Relaxed structures: P-3m1 BaMg2As2(0001) on P-3m1 CaCd2P2(0001)

1 cell of BaMg2As2(0001) on 1 of CaCd2P2(0001), with [1-210] along [11-20]; the film is strained by −4.3% and −4.3% in the plane and +2.7% along its normal. The learned potential PET-MAD placed the film on the substrate, for up to three pairs of terminations. DFT then relaxed up to 6 Å on each side of the interface, with the rest of the substrate held and the rest of the film rigid, and the same atoms of each slab alone.

The interface (6 As, 3 Ba, 4 Ca, 8 Cd, 6 Mg and 8 P atoms), relaxed in r2SCAN+rVV10:
35
Lattice="4.2774 0 0 -2.1387 3.7043 0 0 0 64" pbc="T T F"
Cd 2.136 1.237 7.27
P -0.004 2.471 7.809
Ca 0 0.002 9.592
P 2.139 1.235 11.251
Cd 0 2.469 12.087
Cd 2.139 1.235 14.019
P 0 2.469 14.878
Ca 0 0 16.558
P 2.139 1.235 18.239
Cd 0 2.469 19.098
Cd 2.139 1.235 21.029
P 0 2.469 21.889
Ca 0 0 23.569
P 2.139 1.235 25.25
Cd 0 2.469 26.109
Cd 2.139 1.235 28.04
P 0.005 2.466 28.887
Ca -2.137 3.702 30.554
P 2.138 1.233 32.257
Cd 0.003 2.466 33.058
Mg 2.142 1.23 34.949
As 0.003 2.465 35.841
Ba 2.139 3.7 37.985
As 2.139 1.231 40.16
Mg 0 2.465 40.993
Mg 2.138 1.231 42.892
As 0 2.466 43.724
Ba 2.139 3.701 45.909
As 2.139 1.231 48.095
Mg 0 2.465 48.928
Mg 2.138 1.231 50.826
As 0 2.466 51.659
Ba 4.275 0 53.829
As 2.138 1.228 56.073
Mg -0.002 2.462 56.748

The strained slab of P-3m1 BaMg2As2(0001) alone (6 As, 3 Ba and 6 Mg atoms), relaxed in r2SCAN+rVV10:
15
Lattice="4.2774 0 0 -2.1387 3.7043 0 0 0 35.84" pbc="T T F"
Mg 2.149 1.223 7.102
As 0.011 2.458 7.757
Ba -2.131 3.695 9.994
As 2.147 1.226 12.171
Mg 0.008 2.46 13.004
Mg 2.146 1.225 14.902
As 0.008 2.461 15.735
Ba -2.131 3.696 17.919
As 2.147 1.226 20.106
Mg 0.008 2.46 20.938
Mg 2.146 1.225 22.837
As 0.008 2.461 23.669
Ba -2.134 3.699 25.84
As 2.146 1.222 28.083
Mg 0.006 2.456 28.759
